Relaxed structures from a DFT study of an O vacancy holding one H in amorphous In-Zn oxide (In:Zn = 1:5)

They can include metastable forms and reference structures, such as a clean host or a free molecule. Learned potentials proposed many of the starting structures, and made any amorphous part.

A periodic cell (HIn12O77Zn60, charge +1), relaxed in r2SCAN:
150
Lattice="12.2209 0 0 0 12.2209 0 0 0 12.2209" pbc="T T T"
Zn 7.666 1.125 0.005
O 5.361 6.758 0.032
Zn 3.57 5.929 0.203
In 4.941 11.631 0.252
O 5.697 1.718 0.39
O 3.156 4.008 0.432
Zn 3.685 2.159 0.516
Zn 10.377 6.048 0.508
Zn 6.592 5.333 0.641
O 0.121 5.658 0.646
O 0.371 10.239 0.563
O 11.92 0.749 0.73
Zn 10.253 1.975 0.834
Zn 1.465 11.907 0.768
Zn 0.244 3.684 0.959
In 10.726 11.219 0.965
O 10.343 7.932 1.087
O 9.124 0.322 1.156
In 4.973 8.508 1.203
Zn 1.255 8.712 1.208
O 8.428 5.807 1.259
O 2.953 7.651 1.259
O 7.079 9.155 1.306
Zn 8.403 7.784 1.652
O 5.439 4.685 2.035
O 10.793 3.352 2.086
O 4.85 10.572 2.089
O 7.969 2.798 2.233
H 1.187 3.183 2.267
Zn 2.751 4.03 2.333
In 5.907 2.706 2.364
O 3.785 2.331 2.537
Zn 9.101 4.465 2.621
Zn 0.33 5.974 2.583
O 1.917 11.739 2.695
Zn 8.579 1.02 2.832
O 0.629 7.948 2.863
Zn 6.582 10.245 2.933
O 10.798 10.504 2.978
O 5.444 7.637 3.168
Zn 2.564 7.471 3.32
In 10.816 8.207 3.313
O 2.123 5.508 3.398
O 10.789 6.008 3.432
Zn 3.437 10.757 3.408
Zn 5.168 5.82 3.497
O 8.714 8.592 3.519
O 7.504 11.814 3.55
Zn 0.18 11.457 3.615
Zn 11.373 2.502 3.809
In 2.575 1.304 3.878
Zn 9.053 10.581 3.9
O 0.501 1.158 4.275
O 9.716 1.551 4.306
Zn 7.014 7.987 4.341
O 2.927 9.087 4.282
O 6.189 2.214 4.418
O 8.524 4.598 4.595
Zn 6.037 0.236 4.735
O 4.043 12.208 4.705
Zn 8.08 2.723 4.773
O 6.355 9.769 4.941
Zn 1.353 4.323 4.987
Zn 10.382 5.176 5.149
O 5.059 4.959 5.187
O 2.707 2.967 5.281
Zn 4.685 3.032 5.41
O 11.709 3.732 5.385
Zn 4.594 9.142 5.399
O 10.932 8.179 5.515
O 0.297 10.857 5.49
Zn 6.971 5.139 5.771
Zn 1.814 9.803 5.82
O 9.351 10.965 5.78
O 7.326 7.034 5.988
Zn 0.882 0.461 6.099
Zn 0.265 7.301 6.107
In 9.74 0.691 6.224
Zn 3.553 5.747 6.229
O 1.451 5.873 6.156
Zn 9.214 7.452 6.412
O 4.205 7.519 6.454
Zn 10.958 9.944 6.494
O 8.452 2.192 6.683
O 3.487 10.204 6.741
O 6.33 12.204 6.658
In 7.488 10.442 6.846
O 11.541 1.028 7.13
O 4.759 2.107 7.148
O 9.986 5.747 7.096
In 4.222 12.118 7.091
Zn 11.675 2.974 7.246
O 2.277 0.741 7.394
Zn 5.925 7.418 7.355
O 1.178 8.471 7.373
Zn 8.998 4.004 7.479
O 7.069 4.202 7.488
O 9.031 8.997 7.549
Zn 6.672 2.062 7.567
Zn 3.108 8.559 7.742
In 2.908 2.746 7.903
O 3.221 4.896 7.952
Zn 1.254 5.296 8.039
O 6.185 9.238 7.982
O 11.598 10.476 8.282
O 0.943 3.369 8.406
Zn 0.14 0.037 8.655
O 10.245 3.238 8.735
O 8.253 11.479 8.66
O 5.546 6.435 9.012
Zn 7.88 8.502 8.983
Zn 0.203 8.794 9.029
Zn 6.866 5.052 9.154
In 10.158 6.42 9.246
Zn 3.697 6.264 9.32
O 4.697 11.706 9.302
O 12.201 5.86 9.364
O 7.087 1.816 9.509
O 8.119 6.588 9.519
O 3.618 8.319 9.529
In 9.935 10.666 9.54
Zn 6.648 12.1 9.556
Zn 9.233 1.719 9.654
Zn 5.129 9.701 9.659
O 10.637 8.391 9.834
O 10.684 0.45 9.95
Zn 11.598 3.954 9.982
O 1.306 0.091 10.141
Zn 3.146 0.458 10.109
O 3.711 2.466 10.057
Zn 5.66 2.671 10.613
Zn 6.283 7.206 10.641
O 6.889 9.015 10.557
O 2.568 5.666 10.733
Zn 2.329 3.687 10.844
O 0.892 8.322 10.948
Zn 12.204 1.165 11.044
O 6.676 4.353 11.049
O 10.164 5.136 11.014
Zn 0.795 6.354 11.123
Zn 2.671 8.95 11.079
O 0.483 3.084 11.325
Zn 8.573 4.165 11.278
O 9.043 2.346 11.563
O 9.72 10.239 11.621
O 6.813 11.707 11.558
Zn 11.162 8.749 11.707
O 4.269 9.759 11.722
Zn 7.793 10.037 11.925
O 3.127 0.4 12.218

A periodic cell (HIn12O77Zn60, charge +1), relaxed in HSE06:
150
Lattice="12.2209 0 0 0 12.2209 0 0 0 12.2209" pbc="T T T"
Zn 7.658 1.145 0.046
O 5.359 6.757 0.025
Zn 3.561 5.928 0.208
In 4.924 11.609 0.247
O 5.684 1.747 0.379
O 3.131 4.005 0.443
Zn 3.682 2.153 0.513
Zn 10.384 6.045 0.527
Zn 6.572 5.328 0.636
O 0.128 5.666 0.65
O 0.347 10.248 0.554
O 11.914 0.748 0.723
Zn 10.25 1.962 0.831
Zn 1.455 11.902 0.778
Zn 0.232 3.696 0.954
In 10.727 11.221 0.977
O 10.34 7.929 1.094
O 9.133 0.315 1.161
O 2.957 7.666 1.239
In 4.981 8.499 1.196
Zn 1.22 8.693 1.164
O 8.425 5.78 1.253
O 7.08 9.138 1.304
Zn 8.412 7.773 1.663
O 5.438 4.673 2.04
O 10.774 3.353 2.075
O 4.849 10.565 2.077
O 7.933 2.748 2.184
H 1.157 3.201 2.305
Zn 2.748 4.021 2.35
In 5.885 2.702 2.363
O 3.78 2.314 2.526
Zn 9.049 4.404 2.598
Zn 0.353 5.995 2.584
O 1.913 11.74 2.698
Zn 8.562 0.996 2.833
O 0.628 7.972 2.844
Zn 6.572 10.232 2.928
O 10.796 10.507 2.982
O 5.452 7.628 3.151
Zn 2.561 7.51 3.291
In 10.823 8.208 3.321
O 2.147 5.531 3.393
Zn 3.439 10.763 3.398
Zn 5.158 5.816 3.493
O 10.828 6.038 3.45
O 8.722 8.582 3.525
Zn 0.183 11.45 3.636
O 7.503 11.79 3.553
Zn 11.383 2.503 3.798
In 2.577 1.297 3.868
Zn 9.054 10.559 3.922
O 0.511 1.156 4.275
O 9.711 1.559 4.285
Zn 7.01 7.989 4.348
O 2.928 9.104 4.292
O 6.191 2.207 4.405
O 8.522 4.572 4.572
Zn 6.035 0.227 4.739
O 4.038 12.212 4.699
Zn 8.074 2.707 4.791
O 6.353 9.763 4.944
Zn 1.353 4.327 4.984
Zn 10.383 5.161 5.123
O 2.716 2.974 5.213
O 5.065 4.959 5.186
Zn 4.681 3.031 5.405
O 11.71 3.724 5.383
Zn 4.588 9.155 5.418
O 10.942 8.189 5.513
O 0.298 10.868 5.514
Zn 6.974 5.13 5.769
Zn 1.817 9.817 5.83
O 9.345 10.991 5.796
O 7.325 7.018 5.979
Zn 0.895 0.475 6.105
Zn 0.268 7.311 6.127
In 9.775 0.705 6.183
Zn 3.554 5.749 6.229
O 1.447 5.871 6.158
Zn 9.213 7.447 6.407
O 4.2 7.521 6.458
Zn 10.94 9.941 6.512
O 8.473 2.171 6.684
O 6.324 12.195 6.661
O 3.487 10.222 6.754
In 7.49 10.449 6.86
O 11.544 1.031 7.123
O 4.767 2.117 7.146
O 9.996 5.749 7.086
In 4.23 12.127 7.095
Zn 11.696 2.973 7.254
Zn 5.926 7.419 7.347
O 2.31 0.768 7.378
O 1.173 8.482 7.391
Zn 9.017 4.004 7.467
O 7.093 4.191 7.484
O 9.027 8.998 7.521
Zn 6.684 2.063 7.572
Zn 3.106 8.567 7.738
In 2.937 2.746 7.939
O 3.23 4.888 7.949
Zn 1.261 5.278 8.034
O 6.192 9.233 7.97
O 11.572 10.476 8.308
O 0.97 3.361 8.404
Zn 0.11 0.037 8.661
O 10.255 3.248 8.733
O 8.22 11.413 8.705
O 5.559 6.432 9.007
Zn 7.891 8.516 8.976
Zn 0.191 8.802 9.047
Zn 6.885 5.064 9.141
In 10.163 6.425 9.244
Zn 3.715 6.246 9.318
O 4.695 11.702 9.305
O 12.198 5.861 9.352
O 7.089 1.812 9.511
O 8.135 6.597 9.489
O 3.63 8.307 9.516
Zn 5.135 9.697 9.642
In 9.931 10.699 9.566
Zn 6.644 12.104 9.59
Zn 9.232 1.748 9.663
O 10.632 8.384 9.84
O 10.674 0.465 9.946
Zn 11.589 3.972 9.987
O 1.301 0.109 10.122
Zn 3.144 0.457 10.112
O 3.71 2.471 10.065
O 6.891 9.017 10.55
Zn 5.678 2.675 10.634
Zn 6.281 7.213 10.631
O 2.575 5.668 10.731
Zn 2.321 3.692 10.852
Zn 12.21 1.167 11.044
O 6.692 4.366 11.038
O 10.167 5.16 11.012
O 0.897 8.318 10.986
Zn 0.797 6.352 11.111
Zn 2.696 8.915 11.067
O 0.47 3.091 11.323
Zn 8.585 4.18 11.31
O 9.037 2.355 11.567
O 9.714 10.255 11.629
O 6.796 11.721 11.596
Zn 11.131 8.76 11.709
O 4.279 9.744 11.727
Zn 7.777 10.043 11.925
O 3.129 0.384 12.217

A periodic cell (HIn12O77Zn60, charge +1), relaxed in r2SCAN:
150
Lattice="12.2209 0 0 0 12.2209 0 0 0 12.2209" pbc="T T T"
O 3.114 0.375 0.037
Zn 7.789 1.114 0.097
Zn 3.401 5.985 0.153
In 5.007 11.72 0.339
Zn 3.493 2.285 0.417
O 0.33 6.291 0.357
Zn 10.526 6.267 0.417
O 5.753 1.665 0.485
O 0.335 9.98 0.605
O 12.002 0.578 0.711
O 2.781 4.184 0.682
Zn 0.851 4.385 0.74
Zn 6.431 5.504 0.682
Zn 1.518 11.686 0.761
Zn 10.476 1.896 0.887
In 10.706 11.111 0.943
O 10.32 8.032 1.095
Zn 1.002 8.185 1.141
O 8.371 5.77 1.222
O 7.068 9.139 1.184
O 9.234 0.336 1.257
O 2.905 7.63 1.292
In 4.915 8.543 1.27
Zn 8.359 7.773 1.594
O 5.349 4.665 2.07
O 7.998 2.849 2.241
O 4.95 10.623 2.163
In 5.928 2.692 2.346
H 11.542 3.634 2.335
O 10.72 3.106 2.429
O 3.722 2.362 2.458
Zn 3.27 4.293 2.562
O 1.96 11.678 2.679
Zn 8.952 4.573 2.754
Zn 0.19 5.655 2.839
Zn 8.588 1.086 2.897
Zn 6.708 10.142 2.885
O 0.559 7.597 3.025
O 5.698 7.584 3.046
O 10.84 10.454 2.974
Zn 2.557 7.529 3.318
In 10.753 8.161 3.325
O 10.543 5.931 3.44
O 8.695 8.661 3.444
Zn 3.501 10.741 3.421
O 7.521 11.785 3.466
Zn 5.177 5.876 3.608
Zn 0.24 11.37 3.553
In 2.581 1.266 3.81
O 3.104 5.738 3.805
Zn 9.123 10.692 3.889
O 0.512 1.095 4.239
Zn 11.18 2.241 4.245
O 2.987 9.109 4.31
O 6.185 2.121 4.365
Zn 7.107 7.946 4.354
O 9.513 1.365 4.591
O 4.045 0.003 4.7
Zn 6.064 0.136 4.663
O 8.5 4.51 4.722
Zn 1.159 4.201 4.783
Zn 8.007 2.655 4.939
O 6.362 9.714 4.904
O 2.696 2.993 5.175
Zn 10.341 5.113 5.246
O 5.279 4.895 5.266
Zn 4.795 3.039 5.378
O 0.357 10.741 5.418
O 10.862 8.199 5.532
Zn 4.632 9.103 5.476
O 11.615 3.621 5.591
Zn 3.427 5.739 5.828
O 9.34 10.919 5.792
Zn 7.07 5.144 5.938
Zn 1.911 9.785 5.882
O 1.231 5.768 5.954
O 7.411 7.068 6.036
Zn 0.236 7.328 6.017
Zn 0.714 0.344 6.059
O 4.176 7.417 6.439
Zn 10.999 10.005 6.393
Zn 9.247 7.522 6.57
O 6.345 12.098 6.576
In 9.388 0.586 6.674
In 7.472 10.334 6.748
O 8.32 2.312 6.875
O 3.556 10.15 6.852
In 4.254 12.126 7.001
O 11.41 0.972 7.124
O 4.753 2.123 7.144
O 10.001 5.765 7.135
O 2.249 0.676 7.165
Zn 5.903 7.276 7.31
O 1.261 8.384 7.302
In 2.733 2.691 7.371
Zn 11.617 2.88 7.447
O 3.117 4.79 7.575
Zn 8.982 4.08 7.654
Zn 6.56 2.423 7.81
O 7.068 4.386 7.767
Zn 1.134 5.205 7.82
Zn 3.168 8.394 7.813
O 9.013 9.07 7.758
O 6.168 9.15 7.839
O 11.621 10.525 8.198
O 1.056 3.277 8.509
O 8.389 11.716 8.461
Zn 0.095 0.089 8.674
O 10.263 3.256 8.856
Zn 0.287 8.912 8.899
O 5.51 6.43 9.039
Zn 7.718 8.406 9.042
Zn 3.838 5.662 9.074
O 4.764 11.909 9.216
O 12.207 5.76 9.26
In 10.224 6.469 9.26
Zn 5.144 10.002 9.311
In 9.906 10.593 9.423
Zn 6.76 0.014 9.515
Zn 6.953 5.22 9.512
O 8.236 6.641 9.499
O 7.145 1.927 9.646
O 3.803 8.559 9.578
Zn 9.28 1.777 9.83
O 10.781 8.41 9.811
O 1.382 0.309 10.03
O 10.707 0.437 9.997
Zn 3.243 0.568 10.176
Zn 11.467 4.018 10.19
Zn 2.141 3.557 10.382
O 6.673 9.171 10.443
O 3.805 2.515 10.544
O 2.653 5.51 10.544
Zn 5.399 7.695 10.528
Zn 1.015 6.568 10.708
O 1.074 8.498 10.659
Zn 5.772 2.699 10.87
Zn 0.038 1.178 11.091
O 10.164 5.211 11.112
Zn 2.724 9.22 11.069
O 6.73 4.377 11.261
O 0.466 3.173 11.421
O 9.669 10.242 11.522
O 6.872 11.79 11.507
Zn 11.248 8.835 11.638
O 9.177 2.418 11.725
Zn 8.61 4.259 11.78
Zn 7.722 10.033 11.817
O 4.235 9.86 11.914
O 5.177 6.819 12.213

A periodic cell (HIn12O77Zn60, charge +1), relaxed in HSE06:
150
Lattice="12.2209 0 0 0 12.2209 0 0 0 12.2209" pbc="T T T"
O 3.125 0.362 0.039
Zn 7.786 1.116 0.121
Zn 3.4 5.989 0.15
In 5 11.702 0.339
Zn 3.517 2.275 0.425
O 0.323 6.277 0.363
Zn 10.524 6.258 0.429
O 5.742 1.669 0.502
O 0.321 9.98 0.595
O 11.993 0.575 0.699
O 2.792 4.182 0.679
Zn 0.865 4.37 0.732
Zn 6.422 5.495 0.672
Zn 1.511 11.697 0.772
Zn 10.467 1.89 0.897
In 10.708 11.112 0.942
O 10.315 8.028 1.094
Zn 0.995 8.184 1.139
O 8.369 5.756 1.224
O 7.069 9.131 1.178
O 9.241 0.328 1.263
O 2.905 7.64 1.287
In 4.921 8.536 1.267
Zn 8.362 7.771 1.599
O 5.352 4.653 2.067
O 7.986 2.825 2.243
O 4.948 10.617 2.154
In 5.924 2.693 2.354
O 10.718 3.103 2.435
H 11.537 3.623 2.354
O 3.718 2.361 2.471
Zn 3.256 4.288 2.564
O 1.954 11.689 2.683
Zn 8.94 4.559 2.756
Zn 0.183 5.681 2.837
Zn 8.58 1.067 2.904
Zn 6.698 10.13 2.882
O 0.552 7.622 3.025
O 5.713 7.583 3.035
O 10.839 10.461 2.967
Zn 2.554 7.54 3.31
In 10.75 8.164 3.326
O 10.54 5.948 3.446
O 8.7 8.659 3.444
Zn 3.499 10.751 3.409
O 7.52 11.766 3.465
Zn 5.166 5.877 3.591
Zn 0.24 11.371 3.568
In 2.584 1.267 3.814
O 3.109 5.751 3.798
Zn 9.124 10.679 3.899
O 0.527 1.104 4.245
Zn 11.177 2.231 4.251
O 2.99 9.12 4.308
O 6.19 2.117 4.358
Zn 7.11 7.949 4.361
O 9.512 1.352 4.593
O 4.039 0.009 4.693
Zn 6.064 0.133 4.663
O 8.502 4.498 4.723
Zn 1.15 4.186 4.808
Zn 8.015 2.645 4.943
O 6.365 9.707 4.909
O 2.702 2.993 5.173
Zn 10.342 5.109 5.242
O 5.283 4.897 5.255
Zn 4.807 3.041 5.376
O 0.358 10.75 5.43
O 10.862 8.201 5.526
Zn 4.628 9.113 5.483
O 11.605 3.61 5.598
Zn 3.432 5.742 5.824
O 9.334 10.927 5.8
Zn 7.07 5.146 5.932
Zn 1.916 9.793 5.879
O 1.218 5.766 5.957
O 7.409 7.063 6.036
Zn 0.238 7.337 6.027
Zn 0.718 0.352 6.064
O 4.173 7.422 6.44
Zn 10.995 10.005 6.397
Zn 9.243 7.524 6.576
O 6.334 12.084 6.572
In 9.394 0.583 6.673
In 7.472 10.339 6.749
O 8.33 2.298 6.877
O 3.559 10.168 6.851
In 4.257 12.135 6.999
O 11.406 0.962 7.126
O 4.758 2.128 7.143
O 10.007 5.772 7.135
O 2.267 0.691 7.15
Zn 5.897 7.282 7.31
O 1.256 8.398 7.304
In 2.746 2.696 7.353
Zn 11.623 2.865 7.459
Zn 8.991 4.08 7.648
O 3.123 4.788 7.573
O 9.014 9.084 7.75
Zn 6.571 2.426 7.815
O 7.08 4.38 7.76
Zn 1.14 5.196 7.822
Zn 3.165 8.413 7.801
O 6.18 9.151 7.829
O 11.607 10.519 8.211
O 1.076 3.271 8.489
O 8.39 11.716 8.464
Zn 0.083 0.077 8.685
O 10.265 3.257 8.856
Zn 0.282 8.915 8.911
O 5.508 6.434 9.042
Zn 7.728 8.413 9.036
Zn 3.846 5.651 9.075
O 4.767 11.906 9.21
O 12.202 5.759 9.255
In 10.229 6.473 9.261
Zn 5.144 9.998 9.287
In 9.903 10.611 9.425
Zn 6.759 0.016 9.53
Zn 6.959 5.234 9.498
O 8.248 6.643 9.463
O 3.809 8.562 9.565
O 7.139 1.923 9.652
Zn 9.283 1.785 9.837
O 10.775 8.402 9.813
O 1.386 0.306 10.025
O 10.705 0.438 9.995
Zn 3.246 0.574 10.178
Zn 11.458 4.033 10.193
Zn 2.144 3.56 10.383
O 6.68 9.182 10.428
O 2.65 5.514 10.54
Zn 5.405 7.709 10.526
O 3.804 2.515 10.552
Zn 1.004 6.563 10.711
O 1.078 8.491 10.662
Zn 5.776 2.699 10.882
Zn 0.046 1.176 11.084
O 10.154 5.225 11.104
Zn 2.737 9.205 11.058
O 6.735 4.382 11.248
O 0.461 3.173 11.407
O 9.668 10.257 11.516
O 6.857 11.798 11.528
Zn 11.229 8.844 11.637
O 9.173 2.417 11.731
Zn 8.609 4.259 11.782
Zn 7.714 10.038 11.817
O 4.24 9.845 11.923
O 5.177 6.824 12.209

A periodic cell (HIn12O77Zn60, charge +1), relaxed in r2SCAN:
150
Lattice="12.2209 0 0 0 12.2209 0 0 0 12.2209" pbc="T T T"
Zn 7.828 1.016 0.006
O 5.073 6.766 0.029
O 3.114 0.366 0.055
Zn 3.254 5.929 0.244
In 5 11.713 0.325
Zn 3.377 2.285 0.429
O 5.88 1.628 0.467
Zn 10.419 6.158 0.52
Zn 6.435 5.518 0.617
O 0.216 6.041 0.583
O 0.317 9.931 0.59
O 12.027 0.514 0.672
Zn 10.516 1.952 0.847
O 2.543 4.122 0.816
Zn 1.515 11.64 0.754
Zn 0.555 3.973 0.896
In 10.715 11.099 0.915
O 10.319 8.007 1.1
Zn 0.868 8.101 1.137
O 9.265 0.356 1.21
O 8.305 5.882 1.227
O 7.038 9.181 1.211
O 2.83 7.662 1.254
In 4.904 8.547 1.257
Zn 8.353 7.845 1.609
O 11.292 3.271 2.007
O 5.378 4.654 2.067
O 4.933 10.633 2.156
In 6.029 2.668 2.289
O 8.117 2.956 2.294
O 3.82 2.322 2.429
Zn 3.404 4.246 2.538
O 1.966 11.699 2.673
Zn 8.679 1.114 2.846
Zn 8.875 4.749 2.764
Zn 0.099 5.595 2.913
Zn 6.687 10.229 2.896
O 10.838 10.471 2.963
O 0.541 7.603 3.063
O 5.634 7.635 3.094
Zn 2.535 7.763 3.239
In 10.749 8.188 3.338
O 10.451 5.952 3.416
Zn 3.516 10.811 3.438
O 8.685 8.695 3.465
Zn 0.233 11.421 3.532
O 7.554 11.861 3.472
Zn 5.362 5.871 3.591
O 3.095 5.872 3.712
In 2.598 1.309 3.788
Zn 11.328 2.483 3.845
H 2.14 5.581 3.75
Zn 9.118 10.695 3.872
O 0.53 1.168 4.184
O 6.228 2.176 4.329
O 9.692 1.54 4.435
Zn 7.082 8.031 4.39
O 2.984 9.201 4.356
O 4.068 0.06 4.706
Zn 6.09 0.203 4.689
O 8.412 4.63 4.728
Zn 8.081 2.737 4.817
Zn 1.03 4.186 4.778
O 6.362 9.804 4.925
O 2.712 3.056 5.144
O 5.208 4.936 5.24
Zn 10.29 5.124 5.245
Zn 4.807 3.04 5.341
O 0.341 10.794 5.403
O 10.871 8.183 5.544
Zn 4.634 9.173 5.51
O 11.524 3.614 5.578
O 9.361 10.963 5.774
Zn 3.447 5.763 5.932
Zn 1.875 9.842 5.933
Zn 0.722 0.427 5.987
Zn 6.999 5.189 5.991
O 1.302 5.757 6.004
Zn 0.256 7.301 6.021
O 7.369 7.112 6.057
O 4.178 7.47 6.439
Zn 11.016 10.001 6.392
In 9.529 0.682 6.452
Zn 9.228 7.529 6.586
O 6.332 12.176 6.609
O 8.344 2.301 6.756
In 7.49 10.429 6.807
O 3.531 10.179 6.886
In 4.234 12.15 7.018
O 2.233 0.705 7.147
O 11.465 0.965 7.133
O 4.743 2.14 7.11
O 9.982 5.769 7.135
In 2.733 2.725 7.329
O 1.248 8.383 7.317
Zn 11.617 2.888 7.42
Zn 5.88 7.352 7.353
Zn 8.97 4.058 7.61
Zn 6.593 2.316 7.725
O 7.051 4.32 7.737
O 3.136 4.804 7.659
O 8.99 9.095 7.749
Zn 3.148 8.411 7.827
Zn 1.14 5.216 7.879
O 6.154 9.224 7.871
O 11.651 10.45 8.201
O 1.054 3.268 8.478
O 8.382 11.729 8.486
Zn 0.158 0.011 8.623
O 10.225 3.209 8.817
O 5.472 6.414 9.034
Zn 7.705 8.413 9.046
Zn 0.279 8.816 8.956
Zn 3.784 5.683 9.194
O 4.744 11.894 9.228
O 12.175 5.705 9.319
In 10.196 6.429 9.271
O 8.199 6.616 9.423
Zn 5.101 9.977 9.393
In 9.913 10.585 9.396
Zn 6.917 5.191 9.454
Zn 6.734 12.209 9.487
O 7.112 1.907 9.6
O 3.756 8.517 9.608
Zn 9.271 1.664 9.727
O 10.738 8.376 9.804
O 10.726 0.367 9.944
O 1.402 0.185 10.024
Zn 3.235 0.546 10.196
Zn 11.396 3.947 10.188
Zn 2.081 3.505 10.368
O 6.638 9.074 10.483
O 3.777 2.505 10.614
O 2.593 5.441 10.633
Zn 5.351 7.63 10.559
O 1.02 8.311 10.747
Zn 5.757 2.652 10.852
Zn 0.878 6.375 10.913
Zn 0.024 1.076 11.04
O 10.111 5.178 11.114
Zn 2.665 9.098 11.139
O 6.706 4.36 11.229
O 0.418 3.043 11.334
O 9.646 10.222 11.511
O 6.844 11.722 11.463
O 9.184 2.33 11.63
Zn 8.58 4.137 11.617
Zn 11.175 8.784 11.64
Zn 7.714 9.988 11.798
O 4.193 9.846 11.907

A periodic cell (HIn12O77Zn60, charge +1), relaxed in HSE06:
150
Lattice="12.2209 0 0 0 12.2209 0 0 0 12.2209" pbc="T T T"
Zn 7.795 1.063 0.03
O 5.068 6.778 0.016
O 3.107 0.357 0.06
Zn 3.251 5.936 0.237
Zn 3.437 2.277 0.421
In 4.96 11.69 0.351
O 5.819 1.679 0.469
Zn 10.453 6.155 0.518
Zn 6.39 5.493 0.598
O 0.234 6.045 0.564
O 0.288 9.931 0.602
O 12.013 0.516 0.66
Zn 10.505 1.965 0.83
Zn 0.578 3.977 0.85
O 2.563 4.115 0.79
Zn 1.494 11.655 0.778
In 10.71 11.115 0.947
O 10.303 7.985 1.116
Zn 0.88 8.109 1.135
O 9.268 0.378 1.185
O 8.277 5.846 1.203
O 7.034 9.158 1.217
O 2.837 7.665 1.268
In 4.908 8.532 1.263
Zn 8.346 7.819 1.615
O 11.316 3.29 1.957
O 5.336 4.652 2.061
O 4.923 10.623 2.166
In 5.986 2.683 2.299
O 8.064 2.95 2.31
O 3.795 2.322 2.448
Zn 3.345 4.237 2.544
O 1.954 11.693 2.692
Zn 8.628 1.095 2.808
Zn 8.846 4.757 2.761
Zn 0.104 5.599 2.916
Zn 6.674 10.216 2.896
O 10.83 10.476 2.977
O 0.532 7.615 3.053
O 5.642 7.633 3.09
Zn 2.521 7.774 3.25
In 10.746 8.175 3.335
O 10.448 5.947 3.398
Zn 3.508 10.806 3.448
O 8.687 8.675 3.476
O 7.567 11.836 3.48
Zn 5.328 5.872 3.579
Zn 0.234 11.403 3.578
O 3.1 5.89 3.721
In 2.61 1.299 3.803
Zn 11.404 2.515 3.778
H 2.158 5.601 3.781
Zn 9.107 10.646 3.906
O 0.557 1.166 4.205
O 9.737 1.597 4.303
O 6.22 2.153 4.318
Zn 7.066 8.047 4.411
O 2.977 9.206 4.377
O 4.065 0.052 4.716
Zn 6.094 0.178 4.703
O 8.416 4.626 4.72
Zn 8.069 2.744 4.764
Zn 1.051 4.182 4.809
O 6.364 9.825 4.938
O 2.726 3.039 5.164
O 5.207 4.925 5.227
Zn 10.305 5.101 5.222
Zn 4.819 3.029 5.354
O 10.88 8.179 5.521
Zn 4.636 9.195 5.541
O 0.323 10.803 5.454
O 11.531 3.594 5.575
O 9.365 11.028 5.797
Zn 3.465 5.766 5.944
Zn 1.87 9.844 5.948
Zn 0.788 0.424 6.01
Zn 6.992 5.16 5.989
O 1.306 5.766 6.015
O 7.346 7.075 6.041
Zn 0.261 7.311 6.033
In 9.702 0.769 6.225
O 4.173 7.479 6.448
Zn 10.967 9.972 6.441
Zn 9.21 7.488 6.551
O 6.337 12.201 6.63
O 8.41 2.249 6.693
O 3.528 10.199 6.903
In 7.518 10.479 6.861
In 4.249 12.157 7.038
O 11.518 0.985 7.127
O 4.765 2.139 7.121
O 10.001 5.755 7.113
O 2.279 0.722 7.172
In 2.772 2.735 7.338
Zn 5.881 7.354 7.35
O 1.231 8.399 7.34
Zn 11.65 2.905 7.44
Zn 8.995 4.034 7.567
Zn 6.658 2.203 7.683
O 7.08 4.247 7.71
O 3.155 4.808 7.667
O 9.023 9.072 7.661
Zn 3.136 8.422 7.824
O 6.169 9.22 7.839
Zn 1.162 5.221 7.885
O 11.608 10.453 8.245
O 1.091 3.28 8.464
Zn 0.12 0.004 8.641
O 8.237 11.516 8.667
O 10.233 3.219 8.809
O 5.49 6.407 9.03
Zn 7.746 8.448 9.006
Zn 0.258 8.833 8.984
Zn 3.804 5.684 9.203
In 10.195 6.447 9.25
O 12.165 5.723 9.302
O 8.207 6.622 9.329
Zn 5.109 9.953 9.346
O 4.72 11.87 9.251
Zn 6.94 5.183 9.394
In 9.905 10.613 9.461
O 7.12 1.867 9.597
O 3.775 8.497 9.599
Zn 6.685 12.176 9.605
Zn 9.249 1.711 9.744
O 10.712 8.38 9.832
O 10.687 0.395 9.936
O 1.376 0.176 10.028
Zn 3.209 0.54 10.199
Zn 11.376 3.981 10.187
Zn 2.084 3.514 10.366
Zn 5.401 7.635 10.549
O 6.672 9.085 10.455
O 3.77 2.498 10.593
O 2.59 5.454 10.623
Zn 5.758 2.668 10.822
O 1.024 8.326 10.756
Zn 0.878 6.393 10.889
Zn 0.012 1.083 11.033
O 10.099 5.22 11.097
Zn 2.693 9.075 11.122
O 6.701 4.375 11.188
O 0.404 3.052 11.299
O 9.15 2.378 11.645
O 9.645 10.235 11.56
O 6.807 11.733 11.576
Zn 8.569 4.196 11.656
Zn 11.147 8.8 11.666
Zn 7.696 9.994 11.811
O 4.199 9.823 11.93
